Relaxed point defects in FeMnRh2Ni4 (P4/mmm)

Each is one defect in a periodic cell, named by the atoms that it adds and removes. Nearby atoms may have rearranged, and its site needn't be the most stable one. Unless it was free, the lattice is the bulk crystal's, which may come from another functional.

One Fe vacancy (Fe7Mn8Ni32Rh16, net moment 84.3 μB), relaxed in r2SCAN:
63
Lattice="-7.2243 -7.2243 0 7.2243 -7.2243 0 0 7.2243 7.3546" pbc="T T T"
Fe 0 -10.846 0
Rh -1.804 -9.029 0
Rh 1.804 -9.029 0
Fe -3.622 -7.224 0
Fe 0 -7.224 0
Fe 3.622 -7.224 0
Rh -5.51 -5.51 0
Rh 5.51 -5.51 0
Rh -1.804 -5.42 0
Rh 1.804 -5.42 0
Fe -3.612 -3.612 0
Fe 0 -3.602 0
Fe 3.612 -3.612 0
Rh -1.714 -1.714 0
Rh 1.714 -1.714 0
Ni -1.808 -10.852 1.792
Ni 1.808 -10.852 1.792
Ni -3.627 -9.032 1.792
Ni 0 -9.034 1.804
Ni 3.627 -9.032 1.792
Ni -1.81 -7.224 1.804
Ni 1.81 -7.224 1.804
Ni -3.627 -5.416 1.792
Ni 0 -5.414 1.804
Ni 3.627 -5.416 1.792
Ni -1.808 -3.597 1.792
Ni 1.808 -3.597 1.792
Ni 0 -1.8 1.847
Ni -1.8 0 1.847
Ni 1.8 0 1.847
Ni 0 1.8 1.847
Mn 0 -7.224 3.654
Rh -5.409 -5.409 3.695
Rh -1.816 -5.409 3.66
Rh 1.816 -5.409 3.66
Rh 5.409 -5.409 3.695
Mn -3.612 -3.612 3.677
Mn 0 -3.612 3.677
Mn 3.612 -3.612 3.677
Rh -5.409 -1.816 3.66
Rh -1.816 -1.816 3.695
Rh 1.816 -1.816 3.695
Rh 5.409 -1.816 3.66
Mn -3.612 0 3.677
Mn 0 0 3.701
Mn 3.612 0 3.677
Mn 0 3.612 3.677
Ni 0 -9.024 5.508
Ni -1.8 -7.224 5.508
Ni 1.8 -7.224 5.508
Ni 0 -5.425 5.508
Ni -1.808 -3.627 5.562
Ni 1.808 -3.627 5.562
Ni -3.627 -1.808 5.562
Ni 0 -1.81 5.55
Ni 3.627 -1.808 5.562
Ni -1.81 0 5.55
Ni 1.81 0 5.55
Ni -3.627 1.808 5.562
Ni 0 1.81 5.55
Ni 3.627 1.808 5.562
Ni -1.808 3.627 5.562
Ni 1.808 3.627 5.562
